Relaxed structures from a DFT study of these cases:
- tricarbonyl(trimethylenemethane)ruthenium adsorbed on a full inhibitor layer of butyltrihydroxysilane (bound by Si(nBu)(OH)3 + NH2* → SiC4H11O3* + NH3; 3.4 per nm²) on amorphous Si3N4 with 4.3 NH2 and 4.3 NH per nm²
- the reaction [C4H11O3Si]* + Ru(tmm)(CO)3 → [C4H11O3Si]Ru(tmm)(CO)2* + CO (Ru(tmm)(CO)3 = tricarbonyl(trimethylenemethane)ruthenium) at a full inhibitor layer of butyltrihydroxysilane (bound by Si(nBu)(OH)3 + NH2* → SiC4H11O3* + NH3; 3.4 per nm²) on amorphous Si3N4 with 4.3 NH2 and 4.3 NH per nm²
- the reaction N-H* + Ru(tmm)(CO)3 → N-Ru(CO)3(tmm·H)* (Ru(tmm)(CO)3 = tricarbonyl(trimethylenemethane)ruthenium) at a full inhibitor layer of butyltrihydroxysilane (bound by Si(nBu)(OH)3 + NH2* → SiC4H11O3* + NH3; 3.4 per nm²) on amorphous Si3N4 with 4.3 NH2 and 4.3 NH per nm²
- the reaction Ru(tmm)(CO)3 → Ru(tmm)(CO)2* + CO (Ru(tmm)(CO)3 = tricarbonyl(trimethylenemethane)ruthenium) at a full inhibitor layer of butyltrihydroxysilane (bound by Si(nBu)(OH)3 + NH2* → SiC4H11O3* + NH3; 3.4 per nm²) on amorphous Si3N4 with 4.3 NH2 and 4.3 NH per nm²
- tricarbonyl(trimethylenemethane)ruthenium adsorbed on a full inhibitor layer of butyltrihydroxysilane (bound by Si(nBu)(OH)3 + NH2* → SiC4H11O3* + NH3; 3.4 per nm²), less one molecule per cell, on amorphous Si3N4 with 4.3 NH2 and 4.3 NH per nm²
- the reaction [C4H11O3Si]* + Ru(tmm)(CO)3 → [C4H11O3Si]Ru(tmm)(CO)2* + CO (Ru(tmm)(CO)3 = tricarbonyl(trimethylenemethane)ruthenium) at a full inhibitor layer of butyltrihydroxysilane (bound by Si(nBu)(OH)3 + NH2* → SiC4H11O3* + NH3; 3.4 per nm²), less one molecule per cell, on amorphous Si3N4 with 4.3 NH2 and 4.3 NH per nm²
- the reaction N-H* + Ru(tmm)(CO)3 → N-Ru(CO)3(tmm·H)* (Ru(tmm)(CO)3 = tricarbonyl(trimethylenemethane)ruthenium) at a full inhibitor layer of butyltrihydroxysilane (bound by Si(nBu)(OH)3 + NH2* → SiC4H11O3* + NH3; 3.4 per nm²), less one molecule per cell, on amorphous Si3N4 with 4.3 NH2 and 4.3 NH per nm²
- the reaction Ru(tmm)(CO)3 → Ru(tmm)(CO)2* + CO (Ru(tmm)(CO)3 = tricarbonyl(trimethylenemethane)ruthenium) at a full inhibitor layer of butyltrihydroxysilane (bound by Si(nBu)(OH)3 + NH2* → SiC4H11O3* + NH3; 3.4 per nm²), less one molecule per cell, on amorphous Si3N4 with 4.3 NH2 and 4.3 NH per nm²

They can include metastable forms and reference structures, such as a clean host or a free molecule. Learned potentials proposed many of the starting structures, and made any amorphous part.

A slab (C23H70N42O15RuSi35), relaxed in r2SCAN+rVV10 with the first 39 atoms held:
186
Lattice="10.7284 0 0 0.5929 10.8538 0 0 0 32.5" pbc="T T F"
H 2.188 4.547 6
H 5.754 2.33 6.18
H 10.494 4.261 6.169
H 3.997 7.335 6.398
H 6.981 8.052 6.418
H 3.483 2.948 6.589
H 6.258 10.457 6.727
H 5.228 4.859 6.786
Si 1.007 4.577 6.898
H 1.956 8.568 7.009
H 10.335 1.802 7.179
N 3.734 6.919 7.282
Si 5.192 1.868 7.478
N 3.711 2.662 7.536
N 8.811 6.255 7.483
H 2.967 10.382 7.474
N 5.474 0.144 7.553
H 8.732 0.884 7.606
H 11.187 8.916 7.608
N 0.959 6.191 7.706
Si 7.428 7.49 7.714
N 8.138 0.096 7.828
Si 4.791 5.75 7.882
Si 2.231 7.385 7.867
N 10.335 8.554 8.019
N 1.193 3.546 8.275
Si 10.277 6.88 8.401
N 3.258 10.443 8.433
Si 10.619 2.415 8.501
N 6.178 6.616 8.522
Si 6.697 0.455 8.707
N 6.376 2.136 8.839
Si 2.889 3.427 8.774
Si 9.291 9.658 8.783
Si 8.696 4.95 8.914
N 7.897 8.588 8.904
N 9.094 3.269 8.985
N 3.942 4.813 9.137
N 2.371 7.853 9.543
Si 2.262 0.796 9.613
N 0.546 1.144 9.556
Si 3.482 9.256 9.629
Si 7.488 3.033 9.84
N 9.784 5.982 9.786
N 7.275 4.749 9.895
N 3.085 2.263 9.998
N 4.98 8.633 9.991
Si 6.629 8.935 10.018
Si 6.416 6.203 10.222
N 7.106 10.538 10.336
N 9.654 10.532 10.295
Si 3.931 5.07 10.83
N 3.401 10.551 10.808
Si 10.524 0.283 10.889
Si 2 7.059 11.104
N 5.004 6.269 11.233
N 6.94 7.644 11.164
N 2.318 5.332 11.306
Si 10.035 5.754 11.444
N 7.749 2.455 11.457
Si 8.44 10.322 11.488
Si 3.643 2.444 11.63
N 4.652 3.776 11.642
Si 4.798 7.942 11.633
N 0.974 9.699 11.608
N 10.509 4.103 11.743
N 0.41 7.049 11.73
N 4.723 1.246 12.215
N 3.076 7.993 12.151
N 10.451 1.369 12.254
Si 9.403 2.795 12.27
Si 1.407 4.235 12.349
N 8.998 8.842 12.292
Si 4.343 10.703 12.259
Si 10.663 8.559 12.378
Si 6.44 1.723 12.518
H 5.003 4.067 12.549
N 8.727 6.04 12.507
N 2.2 2.696 12.567
Si 7.943 7.523 12.554
N 5.199 9.284 12.678
Si 2.16 9.37 12.821
N 7.308 0.302 12.864
H 6.115 9.447 13.067
Si 1.232 1.414 13.226
H 8.558 5.309 13.2
N 2.321 0.002 13.321
O 6.259 2.651 13.846
N 9.002 3.349 13.839
O 1.237 4.865 13.838
H 8.068 10.752 13.78
H 3.24 6.796 13.876
N 0.882 8.769 13.862
O 7.138 7.681 13.955
H 8.349 2.835 14.411
H 9.816 3.614 14.381
H 1.038 7.99 14.49
O 0.773 1.772 14.737
O 3.325 6.259 14.683
H 3.837 1.369 14.795
H 11.029 9.944 15.013
Si 2.035 5.368 15.172
O 4.169 2.018 15.428
Si 5.766 2.472 15.408
Si 7.313 8.238 15.484
O 8.04 9.725 15.475
H 10.803 6.821 15.614
H 9.001 9.895 15.616
H 3.095 3.419 15.739
H 5.092 9.217 15.668
O 10.611 10.573 15.669
H 5.243 4.808 15.831
H 6.827 0.457 15.907
Si 0.193 1.029 16.085
O 2.565 4.151 16.101
H 6.941 4.463 16.082
O 6.705 1.39 16.166
C 0.807 6.276 16.219
O 8.28 7.143 16.217
H 5.088 7.549 16.176
C 5.93 4.08 16.279
C 5.659 8.481 16.255
H 9.387 2.906 16.394
H 10.937 5.493 16.704
H 2.014 7.975 16.826
O 1.485 0.477 16.931
H 2.27 1.034 16.916
C 9.873 2.197 17.071
H 8.587 7.318 17.111
C 1.417 7.18 17.29
H 9.042 1.632 17.509
H 10.486 8.5 17.643
C 5.771 8.934 17.715
H 0.756 3.485 17.757
C 5.699 3.99 17.792
H 6.291 9.899 17.765
H 2.123 6.593 17.893
H 3.78 9.739 17.867
H 4.697 3.592 17.994
H 9.394 4.752 18.13
H 5.106 6.03 18.071
C 10.607 2.974 18.17
H 6.411 3.279 18.226
H 6.83 5.756 18.24
C 11.111 7.804 18.219
H 6.392 8.224 18.272
H 3.928 8.082 18.399
C 4.429 9.055 18.423
C 5.847 5.337 18.486
H 10.451 7.014 18.595
H 0.266 2.272 18.916
C 9.705 3.992 18.86
H 7.128 0.704 18.988
H 1.592 9.401 19.036
H 8.78 3.498 19.178
H 9.52 0.202 19.38
C 1.023 8.537 19.388
H 0.589 5.126 19.769
H 1.712 7.878 19.924
O 8.246 7.911 19.895
C 4.578 9.519 19.864
H 5.08 10.488 19.914
C 7.076 1.069 20.007
C 5.687 5.247 19.996
C 10.375 4.651 20.057
H 11.009 8.891 20.105
H 6.162 1.586 20.277
H 4.708 4.841 20.264
C 9.41 0.595 20.384
H 6.45 4.593 20.43
H 5.181 8.811 20.439
H 3.614 9.613 20.365
H 9.739 5.416 20.509
H 5.783 6.226 20.471
C 8.27 8.866 20.532
C 8.286 1.428 20.68
H 10.604 3.909 20.826
H 10.33 0.733 20.94
Ru 8.377 10.464 21.563
C 8.135 1.775 22.058
H 7.242 2.304 22.368
C 6.712 10.277 22.494
H 9.022 1.944 22.655
C 9.491 9.73 22.935
O 5.713 10.21 23.045
O 10.183 9.32 23.747

A slab (C23H70N42O15RuSi35), relaxed in r2SCAN+rVV10 with the first 39 atoms held:
186
Lattice="10.7284 0 0 0.5929 10.8538 0 0 0 32.5" pbc="T T F"
H 2.188 4.547 6
H 5.754 2.33 6.18
H 10.494 4.261 6.169
H 3.997 7.335 6.398
H 6.981 8.052 6.418
H 3.483 2.948 6.589
H 6.258 10.457 6.727
H 5.228 4.859 6.786
Si 1.007 4.577 6.898
H 1.956 8.568 7.009
H 10.335 1.802 7.179
N 3.734 6.919 7.282
Si 5.192 1.868 7.478
N 3.711 2.662 7.536
N 8.811 6.255 7.483
H 2.967 10.382 7.474
N 5.474 0.144 7.553
H 8.732 0.884 7.606
H 11.187 8.916 7.608
N 0.959 6.191 7.706
Si 7.428 7.49 7.714
N 8.138 0.096 7.828
Si 4.791 5.75 7.882
Si 2.231 7.385 7.867
N 10.335 8.554 8.019
N 1.193 3.546 8.275
Si 10.277 6.88 8.401
N 3.258 10.443 8.433
Si 10.619 2.415 8.501
N 6.178 6.616 8.522
Si 6.697 0.455 8.707
N 6.376 2.136 8.839
Si 2.889 3.427 8.774
Si 9.291 9.658 8.783
Si 8.696 4.95 8.914
N 7.897 8.588 8.904
N 9.094 3.269 8.985
N 3.942 4.813 9.137
N 2.371 7.853 9.543
Si 2.264 0.796 9.617
N 0.544 1.142 9.556
Si 3.48 9.261 9.634
Si 7.492 3.032 9.844
N 9.787 5.971 9.783
N 7.274 4.747 9.891
N 3.077 2.268 10.005
N 4.977 8.634 9.989
Si 6.627 8.936 10.014
Si 6.415 6.201 10.219
N 7.102 10.538 10.338
N 9.646 10.53 10.3
Si 3.937 5.066 10.829
N 3.405 10.556 10.815
Si 10.521 0.276 10.884
Si 2 7.051 11.095
N 6.947 7.639 11.144
N 5.003 6.272 11.236
N 2.318 5.326 11.294
Si 10.031 5.747 11.441
N 7.765 2.465 11.464
Si 8.427 10.327 11.494
Si 3.65 2.445 11.635
N 4.657 3.778 11.648
Si 4.788 7.947 11.626
N 0.965 9.687 11.6
N 0.406 7.039 11.71
N 10.513 4.11 11.787
N 3.073 7.982 12.141
N 4.727 1.249 12.209
N 10.462 1.36 12.255
Si 9.409 2.786 12.289
N 8.988 8.843 12.298
Si 4.347 10.707 12.283
Si 1.418 4.251 12.355
Si 10.65 8.545 12.351
Si 6.433 1.75 12.537
N 8.72 6.034 12.496
Si 7.933 7.517 12.534
N 2.201 2.706 12.584
H 4.955 4.071 12.577
N 5.194 9.276 12.684
Si 2.152 9.342 12.809
N 7.281 0.302 12.869
H 6.096 9.427 13.111
Si 1.246 1.395 13.202
H 8.553 5.33 13.214
N 2.892 10.827 13.319
H 7.61 0.034 13.787
O 6.282 2.716 13.833
N 0.862 8.723 13.842
N 9.049 3.282 13.889
O 1.315 4.952 13.852
H 3.962 6.159 13.869
O 7.093 7.648 13.916
H 9.861 3.644 14.375
O 3.906 5.356 14.403
H 0.996 7.912 14.436
H 8.539 2.66 14.503
O 0.822 1.745 14.753
H 10.873 9.883 14.77
Si 2.425 5.046 15.048
O 10.418 10.61 15.316
Si 6.042 2.463 15.449
H 1.892 2.922 15.409
Si 7.393 8.018 15.485
O 7.973 9.543 15.648
H 8.925 9.79 15.584
O 4.566 1.823 15.699
H 3.837 2.476 15.735
H 5.088 7.398 15.658
O 2.534 3.574 15.764
H 6.984 0.422 15.925
O 7.159 1.379 15.94
Si 0.18 0.795 15.963
O 8.526 6.928 15.953
H 2.131 7.302 16.044
H 5.706 4.813 16.089
H 5.2 10.011 16.086
H 2.862 10.839 16.146
H 7.392 4.354 16.152
C 6.381 4.01 16.405
C 1.973 6.266 16.369
C 5.759 7.913 16.354
H 0.902 6.172 16.588
H 9.171 7.235 16.596
O 2.02 10.809 16.613
H 9.868 2.847 16.7
C 5.12 9.222 16.844
H 4.048 9.054 17.002
C 10.161 1.926 17.22
H 5.867 7.233 17.205
H 3.862 6.121 17.417
O 10.424 8.543 17.497
H 9.222 1.515 17.6
C 2.794 6.018 17.646
C 6.274 3.758 17.917
H 4.519 0.927 17.985
H 1.404 2.453 17.978
H 2.656 4.982 17.974
H 6.793 9.902 18.023
H 6.833 2.852 18.179
H 5.229 3.551 18.183
C 5.72 9.712 18.158
C 0.397 2.261 18.366
H 2.482 7.996 18.446
H 7.826 5.123 18.504
H 10.71 4.357 18.565
H 6.214 5.812 18.559
C 10.246 8.889 18.577
C 4.44 0.105 18.699
C 6.786 4.904 18.783
C 2.439 6.957 18.794
H 5.642 8.899 18.891
H 3.969 10.772 18.872
H 0.504 1.384 19.014
H 1.398 6.777 19.089
C 10.695 3.461 19.201
H 9.655 3.334 19.525
H 4.883 0.428 19.644
H 4.39 6.998 19.739
H 7.758 7.552 19.796
C 3.352 6.775 19.999
O 8.086 1.216 20.065
H 1.917 3.755 20.095
C 8.595 0.197 20.173
C 6.691 4.596 20.271
H 9.878 6.444 20.346
C 0.874 3.658 20.407
H 3.32 5.745 20.364
Ru 9.932 9.303 20.402
H 7.272 3.707 20.523
H 5.654 4.403 20.56
C 7.954 8.263 20.59
H 3.07 7.433 20.823
H 7.138 8.928 20.844
C 0.998 9.835 20.816
H 7.056 5.423 20.885
H 0.61 4.547 20.983
H 0.816 2.797 21.078
C 10.041 7.183 21.123
O 2.068 10.134 21.089
C 8.916 7.932 21.594
H 10.866 6.992 21.798
C 9.227 8.986 22.509
H 8.437 9.661 22.813
H 10.031 8.84 23.219

A slab (C23H70N42O15RuSi35), relaxed in r2SCAN+rVV10 with the first 39 atoms held:
186
Lattice="10.7284 0 0 0.5929 10.8538 0 0 0 32.5" pbc="T T F"
H 2.188 4.547 6
H 5.754 2.33 6.18
H 10.494 4.261 6.169
H 3.997 7.335 6.398
H 6.981 8.052 6.418
H 3.483 2.948 6.589
H 6.258 10.457 6.727
H 5.228 4.859 6.786
Si 1.007 4.577 6.898
H 1.956 8.568 7.009
H 10.335 1.802 7.179
N 3.734 6.919 7.282
Si 5.192 1.868 7.478
N 3.711 2.662 7.536
N 8.811 6.255 7.483
H 2.967 10.382 7.474
N 5.474 0.144 7.553
H 8.732 0.884 7.606
H 11.187 8.916 7.608
N 0.959 6.191 7.706
Si 7.428 7.49 7.714
N 8.138 0.096 7.828
Si 4.791 5.75 7.882
Si 2.231 7.385 7.867
N 10.335 8.554 8.019
N 1.193 3.546 8.275
Si 10.277 6.88 8.401
N 3.258 10.443 8.433
Si 10.619 2.415 8.501
N 6.178 6.616 8.522
Si 6.697 0.455 8.707
N 6.376 2.136 8.839
Si 2.889 3.427 8.774
Si 9.291 9.658 8.783
Si 8.696 4.95 8.914
N 7.897 8.588 8.904
N 9.094 3.269 8.985
N 3.942 4.813 9.137
N 2.371 7.853 9.543
Si 2.261 0.796 9.613
N 0.545 1.144 9.556
Si 3.482 9.256 9.63
Si 7.488 3.033 9.84
N 9.784 5.982 9.785
N 7.275 4.749 9.895
N 3.085 2.263 9.998
N 4.98 8.633 9.99
Si 6.629 8.936 10.018
Si 6.416 6.203 10.222
N 7.106 10.538 10.336
N 9.653 10.531 10.295
Si 3.931 5.071 10.83
N 3.4 10.551 10.808
Si 10.523 0.284 10.89
Si 2 7.059 11.104
N 5.004 6.269 11.233
N 6.94 7.645 11.163
N 2.318 5.333 11.306
Si 10.035 5.754 11.444
N 7.749 2.455 11.457
Si 8.44 10.321 11.488
Si 3.642 2.444 11.631
N 4.651 3.777 11.642
Si 4.798 7.943 11.633
N 0.973 9.699 11.607
N 10.51 4.103 11.743
N 0.41 7.049 11.729
N 3.076 7.994 12.15
N 4.723 1.246 12.213
N 10.451 1.369 12.254
Si 9.403 2.796 12.27
N 8.998 8.841 12.293
Si 4.343 10.703 12.259
Si 1.408 4.235 12.35
Si 10.663 8.559 12.377
Si 6.439 1.723 12.517
H 5.004 4.066 12.549
N 8.727 6.04 12.505
N 2.199 2.696 12.567
Si 7.942 7.522 12.554
N 5.198 9.285 12.678
Si 2.159 9.371 12.821
N 7.306 0.301 12.863
H 6.115 9.45 13.065
Si 1.231 1.414 13.227
H 8.561 5.31 13.201
N 2.32 0.002 13.321
O 6.259 2.653 13.844
N 9.001 3.35 13.838
O 1.238 4.866 13.838
H 8.067 10.754 13.78
H 3.229 6.809 13.873
N 0.882 8.77 13.861
O 7.133 7.678 13.952
H 8.336 2.846 14.404
H 9.813 3.609 14.386
H 1.04 7.993 14.492
O 0.771 1.771 14.739
O 3.31 6.283 14.687
H 3.826 1.373 14.803
H 11.015 9.94 14.993
Si 2.028 5.38 15.174
O 4.159 2.036 15.421
Si 5.76 2.475 15.405
Si 7.308 8.23 15.484
O 8.025 9.721 15.479
H 10.79 6.83 15.606
H 8.987 9.895 15.61
O 10.59 10.573 15.642
H 3.089 3.435 15.745
H 5.075 9.178 15.672
H 5.24 4.811 15.841
H 6.808 0.453 15.906
Si 0.175 1.02 16.076
O 2.564 4.17 16.107
H 6.941 4.468 16.068
O 6.69 1.387 16.163
C 0.79 6.283 16.215
O 8.285 7.137 16.206
H 5.098 7.514 16.19
C 5.934 4.082 16.277
C 5.656 8.455 16.261
H 9.35 2.883 16.393
H 10.916 5.499 16.693
H 2.002 7.975 16.836
O 1.455 0.451 16.928
H 2.237 1.013 16.947
C 9.856 2.184 17.067
H 8.624 7.321 17.087
C 1.395 7.183 17.293
H 9.04 1.613 17.523
H 10.476 8.524 17.632
H 0.747 3.481 17.719
C 5.766 8.919 17.718
C 5.725 3.984 17.793
H 6.267 9.895 17.759
H 2.09 6.592 17.903
H 3.759 9.683 17.87
H 4.726 3.585 18.007
C 10.603 2.974 18.148
H 9.391 4.752 18.109
H 5.131 6.02 18.101
H 6.442 3.269 18.212
H 6.859 5.75 18.233
C 11.085 7.817 18.212
H 6.404 8.226 18.277
H 3.944 8.034 18.421
C 4.425 9.018 18.432
C 5.882 5.326 18.495
H 10.411 7.034 18.579
C 9.712 3.999 18.841
H 0.272 2.278 18.895
H 7.109 0.667 18.966
H 1.581 9.392 19.047
H 8.792 3.51 19.179
H 9.503 0.195 19.39
C 0.994 8.537 19.391
H 0.616 5.133 19.711
H 1.666 7.864 19.932
C 4.571 9.503 19.866
H 5.051 10.484 19.901
C 7.047 1.062 19.974
C 10.404 4.669 20.02
C 5.754 5.221 20.007
O 8.231 7.918 19.966
H 10.978 8.901 20.101
H 6.127 1.579 20.223
H 4.782 4.807 20.291
C 9.382 0.616 20.38
H 6.528 4.566 20.418
H 5.193 8.816 20.447
H 3.607 9.582 20.371
H 9.78 5.442 20.473
H 5.855 6.196 20.489
C 8.25 1.449 20.643
C 8.253 8.884 20.585
H 10.641 3.933 20.794
H 10.297 0.778 20.938
Ru 8.35 10.509 21.575
C 8.087 1.835 22.01
H 7.187 2.363 22.299
C 6.682 10.336 22.504
H 8.969 2.031 22.607
C 9.462 9.825 22.975
O 5.679 10.275 23.049
O 10.156 9.446 23.8

A slab (C16H64N42O12Si35), relaxed in r2SCAN+rVV10 with the first 39 atoms held:
169
Lattice="10.7284 0 0 0.5929 10.8538 0 0 0 27.5" pbc="T T F"
H 2.188 4.547 6
H 5.754 2.33 6.18
H 10.494 4.261 6.169
H 3.997 7.335 6.398
H 6.981 8.052 6.417
H 3.483 2.948 6.589
H 6.258 10.457 6.727
H 5.228 4.859 6.786
Si 1.007 4.577 6.898
H 1.956 8.568 7.009
H 10.335 1.802 7.178
N 3.734 6.919 7.282
Si 5.192 1.868 7.478
N 3.711 2.662 7.536
N 8.811 6.255 7.483
H 2.967 10.382 7.474
N 5.474 0.144 7.553
H 8.732 0.884 7.605
H 11.187 8.916 7.608
N 0.959 6.191 7.706
Si 7.428 7.49 7.714
N 8.138 0.096 7.828
Si 4.791 5.75 7.882
Si 2.231 7.385 7.867
N 10.335 8.554 8.019
N 1.193 3.546 8.275
Si 10.277 6.88 8.401
N 3.258 10.443 8.433
Si 10.619 2.415 8.501
N 6.178 6.616 8.522
Si 6.697 0.455 8.707
N 6.376 2.136 8.839
Si 2.889 3.427 8.774
Si 9.291 9.658 8.783
Si 8.696 4.95 8.914
N 7.897 8.588 8.904
N 9.094 3.269 8.985
N 3.942 4.813 9.137
N 2.371 7.853 9.543
Si 2.261 0.795 9.613
N 0.546 1.144 9.555
Si 3.482 9.255 9.628
Si 7.49 3.033 9.84
N 9.783 5.979 9.787
N 7.275 4.749 9.895
N 3.085 2.263 9.999
N 4.98 8.632 9.988
Si 6.629 8.936 10.018
Si 6.416 6.203 10.222
N 7.104 10.539 10.337
N 9.652 10.536 10.295
Si 3.932 5.07 10.83
N 3.403 10.55 10.807
Si 10.522 0.287 10.888
Si 2 7.056 11.101
N 5.005 6.268 11.233
N 6.938 7.645 11.164
N 2.319 5.331 11.307
Si 10.032 5.754 11.447
N 7.751 2.459 11.459
Si 8.439 10.325 11.488
Si 3.64 2.445 11.632
N 4.652 3.775 11.64
Si 4.799 7.941 11.63
N 0.972 9.701 11.603
N 0.41 7.048 11.724
N 10.51 4.108 11.764
N 3.077 7.991 12.146
N 4.718 1.249 12.225
N 10.452 1.371 12.254
Si 9.403 2.796 12.283
N 8.999 8.844 12.288
Si 4.341 10.703 12.259
Si 1.411 4.242 12.363
Si 10.663 8.558 12.368
Si 6.442 1.727 12.518
H 5.012 4.065 12.544
N 8.724 6.045 12.511
N 2.201 2.7 12.575
Si 7.94 7.529 12.555
N 5.195 9.284 12.675
Si 2.161 9.369 12.811
N 7.306 0.305 12.865
H 6.103 9.437 13.086
Si 1.23 1.415 13.227
H 8.563 5.322 13.215
N 2.314 0.001 13.317
O 6.258 2.668 13.835
N 0.888 8.752 13.85
H 8.067 10.754 13.781
N 9.007 3.329 13.862
O 1.264 4.883 13.85
H 3.252 6.823 13.869
O 7.134 7.704 13.954
H 8.369 2.793 14.431
H 9.825 3.58 14.406
H 1.052 7.961 14.461
H 3.9 1.453 14.661
O 0.771 1.775 14.739
O 3.341 6.303 14.687
H 11.069 9.886 14.967
Si 2.071 5.388 15.181
O 4.206 1.97 15.418
Si 5.791 2.482 15.404
Si 7.365 8.253 15.483
O 8.099 9.733 15.466
H 10.817 6.775 15.613
H 9.064 9.91 15.59
O 10.667 10.519 15.638
H 3.13 3.424 15.726
H 5.149 9.221 15.715
H 5.252 4.816 15.765
H 6.882 0.492 15.925
Si 0.275 0.947 16.076
O 2.623 4.168 16.092
H 6.931 4.48 16.124
O 6.771 1.434 16.151
C 0.843 6.288 16.242
O 8.336 7.133 16.172
C 5.911 4.097 16.266
H 5.169 7.568 16.264
C 5.738 8.504 16.304
H 2.444 0.868 16.627
H 9.347 2.661 16.582
O 1.631 0.381 16.802
H 11.004 5.508 16.768
H 2.023 8.039 16.763
H 8.829 7.361 16.964
C 9.994 2.02 17.192
C 1.411 7.278 17.262
H 10.449 8.586 17.394
H 0.852 3.434 17.638
H 9.299 1.375 17.742
C 5.88 9.006 17.747
H 6.38 9.982 17.747
C 5.581 4.034 17.762
H 4.596 3.579 17.912
H 4.837 6.033 17.891
H 2.092 6.751 17.943
H 3.863 9.736 17.873
C 11.055 7.976 18.077
C 10.804 2.876 18.171
H 6.554 5.89 18.214
H 6.306 3.388 18.27
H 9.412 4.512 18.257
H 6.532 8.331 18.318
C 5.584 5.415 18.403
H 10.397 7.215 18.519
C 4.548 9.133 18.476
H 4.087 8.143 18.553
H 1.52 9.65 18.745
H 0.609 2.22 18.869
C 9.936 3.851 18.96
C 0.883 8.874 19.173
H 0.807 5.233 19.44
H 9.152 3.295 19.486
H 10.814 9.361 19.737
H 5.117 10.752 19.798
C 5.291 5.387 19.895
H 1.485 8.295 19.879
C 4.695 9.746 19.861
C 10.744 4.677 19.951
H 4.312 4.943 20.092
H 5.293 6.391 20.324
H 6.037 4.794 20.43
H 3.733 9.82 20.37
H 10.121 5.396 20.487
H 5.361 9.149 20.489
H 0.496 4.035 20.692

A slab (C16H64N42O12Si35), relaxed in r2SCAN+rVV10 with the first 39 atoms held:
169
Lattice="10.7284 0 0 0.5929 10.8538 0 0 0 27.5" pbc="T T F"
H 2.188 4.547 6
H 5.754 2.33 6.18
H 10.494 4.261 6.169
H 3.997 7.335 6.398
H 6.981 8.052 6.417
H 3.483 2.948 6.589
H 6.258 10.457 6.727
H 5.228 4.859 6.786
Si 1.007 4.577 6.898
H 1.956 8.568 7.009
H 10.335 1.802 7.178
N 3.734 6.919 7.282
Si 5.192 1.868 7.478
N 3.711 2.662 7.536
N 8.811 6.255 7.483
H 2.967 10.382 7.474
N 5.474 0.144 7.553
H 8.732 0.884 7.605
H 11.187 8.916 7.608
N 0.959 6.191 7.706
Si 7.428 7.49 7.714
N 8.138 0.096 7.828
Si 4.791 5.75 7.882
Si 2.231 7.385 7.867
N 10.335 8.554 8.019
N 1.193 3.546 8.275
Si 10.277 6.88 8.401
N 3.258 10.443 8.433
Si 10.619 2.415 8.501
N 6.178 6.616 8.522
Si 6.697 0.455 8.707
N 6.376 2.136 8.839
Si 2.889 3.427 8.774
Si 9.291 9.658 8.783
Si 8.696 4.95 8.914
N 7.897 8.588 8.904
N 9.094 3.269 8.985
N 3.942 4.813 9.137
N 2.371 7.853 9.543
Si 2.265 0.798 9.616
N 0.547 1.146 9.555
Si 3.479 9.26 9.633
Si 7.493 3.03 9.846
N 9.785 5.972 9.784
N 7.275 4.747 9.896
N 3.079 2.269 10.006
N 4.978 8.636 9.983
Si 6.628 8.937 10.014
Si 6.413 6.2 10.22
N 7.102 10.539 10.334
N 9.647 10.543 10.296
Si 3.932 5.065 10.829
N 3.405 10.557 10.813
Si 10.525 0.282 10.882
Si 2 7.051 11.095
N 5 6.27 11.232
N 6.934 7.642 11.157
N 2.313 5.325 11.289
Si 10.03 5.75 11.442
N 7.767 2.457 11.464
Si 8.429 10.34 11.489
Si 3.648 2.445 11.639
N 4.653 3.779 11.649
Si 4.793 7.946 11.62
N 0.969 9.689 11.581
N 0.404 7.044 11.705
N 10.507 4.111 11.788
N 3.077 7.986 12.136
N 4.726 1.248 12.214
N 10.468 1.358 12.26
Si 9.411 2.779 12.295
Si 10.647 8.555 12.338
N 8.984 8.848 12.279
Si 4.347 10.707 12.275
Si 1.415 4.25 12.354
Si 6.436 1.749 12.542
N 8.722 6.044 12.506
Si 7.932 7.528 12.546
N 2.199 2.705 12.586
H 4.952 4.074 12.577
N 5.196 9.278 12.68
Si 2.149 9.343 12.796
N 7.307 0.319 12.872
H 6.115 9.445 13.061
Si 1.246 1.399 13.219
H 8.534 5.319 13.196
N 2.897 10.823 13.319
O 6.274 2.728 13.82
O 1.312 4.95 13.844
N 0.856 8.732 13.823
H 8.052 10.757 13.786
N 9.061 3.259 13.905
O 7.122 7.673 13.947
H 4.003 6.247 13.964
H 9.893 3.603 14.373
O 3.897 5.402 14.419
H 0.984 7.921 14.414
H 8.609 2.589 14.519
O 0.835 1.727 14.777
H 10.952 9.835 14.894
Si 2.401 5.133 15.052
H 5.026 8.832 15.431
Si 6.12 2.605 15.459
H 1.904 3.021 15.502
Si 7.336 8.207 15.491
O 8.033 9.691 15.497
H 7.459 4.551 15.632
H 8.997 9.847 15.631
O 10.595 10.514 15.552
H 3.061 10.703 15.617
O 4.664 1.988 15.83
O 2.512 3.703 15.848
H 5.769 4.983 15.821
H 2.237 7.456 15.77
H 3.919 2.617 15.885
H 7.14 0.622 15.951
Si 0.46 0.684 16.032
O 7.273 1.583 16.001
C 6.533 4.274 16.156
C 1.882 6.504 16.185
H 0.786 6.563 16.201
C 5.637 8.358 16.211
O 8.401 7.223 16.251
H 5.221 7.348 16.331
O 2.416 10.682 16.337
H 8.123 6.313 16.394
H 10.8 2.733 17.302
H 5.93 10.152 17.383
C 10.638 1.665 17.498
C 5.528 9.141 17.525
H 9.553 1.537 17.576
C 2.403 6.419 17.625
H 3.5 6.411 17.622
C 6.708 4.341 17.679
H 4.472 9.278 17.782
H 7.533 3.689 17.987
H 4.594 4.509 18.039
H 6.993 5.359 17.981
H 2.218 8.526 17.99
H 2.616 1.446 18.055
H 2.095 5.472 18.082
H 5.223 2.899 18.282
H 7.302 8.318 18.436
C 5.447 3.958 18.45
H 0.828 7.589 18.498
C 1.925 7.59 18.478
C 6.247 8.469 18.689
C 0.606 1.28 18.816
H 5.826 7.465 18.832
H 0.611 0.19 18.933
C 2.039 1.794 18.917
H 2.033 2.889 18.862
H 10.756 1.672 19.66
C 5.567 4.235 19.942
C 2.476 7.541 19.895
H 3.569 7.544 19.888
H 6.58 10.258 19.861
C 6.139 9.265 19.981
H 5.773 5.293 20.129
C 2.72 1.338 20.2
H 2.738 0.247 20.258
H 3.753 1.687 20.254
H 5.096 9.405 20.272
H 6.382 3.658 20.385
H 2.154 6.634 20.414
H 4.648 3.978 20.472
H 2.145 8.398 20.485
H 6.653 8.767 20.805
H 2.193 1.707 21.084
